Relaxed structures: Fm-3m CaTe(100) on P-3m1 CaMg2As2(0001)

5 cells of CaTe(100) on 6 of CaMg2As2(0001), with [011] along [11-20]; the film is strained by +0.2% and −3.6% in the plane and +0.8% along its normal. The learned potential PET-MAD placed the film on the substrate, for up to three pairs of terminations. DFT then relaxed up to 6 Å on each side of the interface, with the rest of the substrate held and the rest of the film rigid, and the same atoms of each slab alone.

The interface (36 As, 48 Ca, 36 Mg and 30 Te atoms), relaxed in r2SCAN+rVV10:
150
Lattice="4.3354 0 0 0 22.5276 0 0 0 51.2" pbc="T T F"
Mg 2.165 1.256 6.603
Mg 4.333 5.011 6.603
Mg 2.165 8.765 6.603
Mg 4.333 12.52 6.603
Mg 2.165 16.274 6.603
Mg 4.333 20.029 6.603
As 4.334 2.506 7.222
As 2.166 6.261 7.222
As 4.334 10.015 7.222
As 2.166 13.77 7.222
As 4.334 17.525 7.222
As 2.166 21.279 7.222
Ca 0.004 0.004 9.056
Ca 2.171 3.759 9.056
Ca 0.004 7.513 9.056
Ca 2.171 11.268 9.056
Ca 0.004 15.023 9.056
Ca 2.171 18.777 9.056
As 2.168 1.251 10.803
As 0 5.006 10.803
As 2.168 8.76 10.803
As 0 12.515 10.803
As 2.168 16.269 10.803
As 0 20.024 10.803
Mg 0 2.503 11.622
Mg 2.168 6.258 11.622
Mg 0 10.012 11.622
Mg 2.168 13.767 11.622
Mg 0 17.521 11.622
Mg 2.168 21.276 11.622
Mg 2.168 1.252 13.524
Mg 0 5.006 13.524
Mg 2.168 8.761 13.524
Mg 0 12.515 13.524
Mg 2.168 16.27 13.524
Mg 0 20.024 13.524
As 0 2.503 14.343
As 2.168 6.258 14.343
As 0 10.012 14.343
As 2.168 13.767 14.343
As 0 17.521 14.343
As 2.168 21.276 14.343
Ca 0 0 16.123
Ca 2.168 3.755 16.123
Ca 0 7.509 16.123
Ca 2.168 11.264 16.123
Ca 0 15.018 16.123
Ca 2.168 18.773 16.123
As 2.168 1.252 17.903
As 0 5.006 17.903
As 2.168 8.761 17.903
As 0 12.515 17.903
As 2.168 16.27 17.903
As 0 20.024 17.903
Mg 0 2.503 18.721
Mg 2.168 6.258 18.721
Mg 0 10.012 18.721
Mg 2.168 13.767 18.721
Mg 0 17.521 18.721
Mg 2.168 21.276 18.721
Mg 2.168 1.252 20.623
Mg 0 5.006 20.623
Mg 2.168 8.761 20.623
Mg 0 12.515 20.623
Mg 2.168 16.27 20.623
Mg 0 20.024 20.623
As 4.325 9.992 21.435
As 2.166 13.752 21.377
As 0.001 17.539 21.39
As 4.331 2.506 21.499
As 2.179 6.264 21.494
As 2.171 21.283 21.47
Ca 4.316 15.055 23.015
Ca 2.13 11.252 23.113
Ca 2.196 18.745 23.195
Ca 2.151 3.76 23.307
Ca 0.052 7.542 23.267
Ca 0.005 22.469 23.312
As 2.044 16.231 24.735
As 0.09 12.628 24.759
As 0.181 19.805 25.141
As 1.883 8.97 25.224
As 1.99 1.134 25.254
As 0.232 5.082 25.26
Mg 2.275 13.8 25.322
Mg 4.017 10.322 25.739
Mg 4.186 17.246 25.662
Mg 2.365 21.086 25.847
Mg 4.143 2.531 25.878
Mg 2.424 6.495 25.868
Ca 1.159 0.582 28.524
Te 3.325 11.693 28.508
Te 3.356 16.341 28.508
Ca 1.115 18.675 28.538
Ca 1.057 4.944 28.558
Te 3.295 7.16 28.644
Ca 1.25 9.383 28.552
Ca 1.089 14.01 28.624
Te 3.312 2.763 28.686
Te 3.245 20.889 28.675
Ca 3.309 11.726 31.736
Te 1.151 14.017 31.741
Ca 3.318 16.309 31.735
Te 1.133 18.548 31.748
Te 1.124 0.52 31.782
Ca 3.305 2.753 31.822
Te 1.134 4.993 31.788
Ca 3.294 7.223 31.797
Te 1.131 9.488 31.756
Ca 3.284 20.817 31.809
Ca 1.132 0.503 34.96
Te 3.3 2.755 34.96
Ca 1.132 5.008 34.96
Te 3.3 7.261 34.96
Ca 1.132 9.514 34.96
Te 3.3 11.766 34.96
Ca 1.132 14.019 34.96
Te 3.3 16.272 34.96
Ca 1.132 18.525 34.96
Te 3.3 20.777 34.96
Te 1.132 0.503 38.165
Ca 3.3 2.755 38.165
Te 1.132 5.008 38.165
Ca 3.3 7.261 38.165
Te 1.132 9.514 38.165
Ca 3.3 11.766 38.165
Te 1.132 14.019 38.165
Ca 3.3 16.272 38.165
Te 1.132 18.525 38.165
Ca 3.3 20.777 38.165
Te 3.302 2.756 41.332
Te 3.302 7.262 41.332
Te 3.302 11.767 41.332
Te 3.302 16.273 41.332
Te 3.302 20.778 41.332
Ca 1.136 0.504 41.387
Ca 1.136 5.01 41.387
Ca 1.136 9.515 41.387
Ca 1.136 14.021 41.387
Ca 1.136 18.526 41.387
Ca 3.307 2.755 44.439
Ca 3.307 7.26 44.439
Ca 3.307 11.766 44.439
Ca 3.307 16.271 44.439
Ca 3.307 20.777 44.439
Te 1.138 0.502 44.616
Te 1.138 5.008 44.616
Te 1.138 9.513 44.616
Te 1.138 14.019 44.616
Te 1.138 18.524 44.616

The strained slab of Fm-3m CaTe(100) alone (30 Ca and 30 Te atoms), relaxed in r2SCAN+rVV10:
60
Lattice="4.3354 0 0 0 22.5276 0 0 0 30.24" pbc="T T F"
Te 3.296 2.754 7.068
Te 3.296 7.258 7.069
Te 3.294 11.764 7.07
Te 3.294 16.271 7.069
Te 3.293 20.777 7.069
Ca 1.124 0.504 7.247
Ca 1.132 5.007 7.246
Ca 1.128 9.511 7.248
Ca 1.128 14.017 7.249
Ca 1.128 18.524 7.247
Ca 3.294 2.755 10.291
Te 1.127 5.008 10.349
Ca 3.296 7.261 10.29
Ca 3.294 11.767 10.291
Ca 3.293 16.272 10.291
Ca 3.293 20.776 10.291
Te 1.125 0.502 10.35
Te 1.126 9.514 10.351
Te 1.125 14.021 10.352
Te 1.123 18.525 10.352
Ca 1.125 0.504 13.517
Te 3.293 2.757 13.517
Ca 1.125 5.01 13.517
Te 3.293 7.263 13.517
Ca 1.125 9.515 13.517
Te 3.293 11.768 13.517
Ca 1.125 14.021 13.517
Te 3.293 16.273 13.517
Ca 1.125 18.526 13.517
Te 3.293 20.779 13.517
Te 1.125 0.504 16.722
Ca 3.293 2.757 16.722
Te 1.125 5.01 16.722
Ca 3.293 7.263 16.722
Te 1.125 9.515 16.722
Ca 3.293 11.768 16.722
Te 1.125 14.021 16.722
Ca 3.293 16.273 16.722
Te 1.125 18.526 16.722
Ca 3.293 20.779 16.722
Ca 1.129 0.506 19.944
Te 3.295 2.758 19.888
Ca 1.129 5.011 19.944
Te 3.295 7.263 19.888
Ca 1.129 9.517 19.944
Te 3.295 11.769 19.888
Ca 1.129 14.022 19.944
Te 3.295 16.274 19.888
Ca 1.129 18.528 19.944
Te 3.295 20.78 19.888
Ca 3.3 2.756 22.995
Ca 3.3 7.262 22.995
Ca 3.3 11.767 22.995
Ca 3.3 16.273 22.995
Ca 3.3 20.779 22.995
Te 1.132 0.504 23.172
Te 1.132 5.009 23.172
Te 1.132 9.515 23.172
Te 1.132 14.02 23.172
Te 1.132 18.526 23.172
